Relaxed structures: R-3m Sb(0001) on Fm-3m Cu(111)

1 cell of Sb(0001) on 3 of Cu(111), with [11-20] along [1-21]; the film is strained by +1.0% and +1.0% in the plane and −1.3% along its normal. The learned potential PET-MAD placed the film on the substrate, for up to three pairs of terminations. DFT then relaxed up to 6 Å on each side of the interface, with the rest of the substrate held and the rest of the film rigid, and the same atoms of each slab alone.

The interface (Cu18Sb8), relaxed in r2SCAN+rVV10:
26
Lattice="0 4.3716 0 -3.7859 -2.1858 0 0 0 38.4" pbc="T T F"
Cu -3.785 0.724 6.7
Cu -1.261 0.724 6.7
Cu -2.523 2.909 6.7
Cu -2.524 1.452 8.727
Cu 0 1.452 8.727
Cu -1.262 3.638 8.727
Cu -2.519 0.002 10.76
Cu -3.781 2.188 10.76
Cu -1.257 2.188 10.76
Cu -3.781 0.738 12.808
Cu -1.263 0.731 12.807
Cu -2.516 2.917 12.807
Cu 0 1.467 14.825
Cu -1.26 -0.72 14.862
Cu -2.522 1.467 14.868
Cu -2.515 0.016 16.896
Cu -0.011 0.003 16.899
Cu -1.272 2.208 16.893
Sb -3.769 -0.701 19.132
Sb -2.489 1.515 20.707
Sb -1.244 -0.706 22.812
Sb -3.753 -0.677 24.344
Sb -2.491 1.509 26.576
Sb -1.224 -0.675 28.045
Sb -3.749 -0.671 30.334
Sb -2.489 1.514 31.814

The strained slab of R-3m Sb(0001) alone (Sb8), relaxed in r2SCAN+rVV10:
8
Lattice="0 4.3716 0 -3.7859 -2.1858 0 0 0 25.92" pbc="T T F"
Sb -0.003 1.488 6.569
Sb -2.521 1.497 8.077
Sb -1.259 -0.686 10.356
Sb -3.775 -0.673 11.854
Sb -2.513 1.513 14.086
Sb -1.246 -0.671 15.555
Sb -3.771 -0.667 17.845
Sb -2.511 1.518 19.324
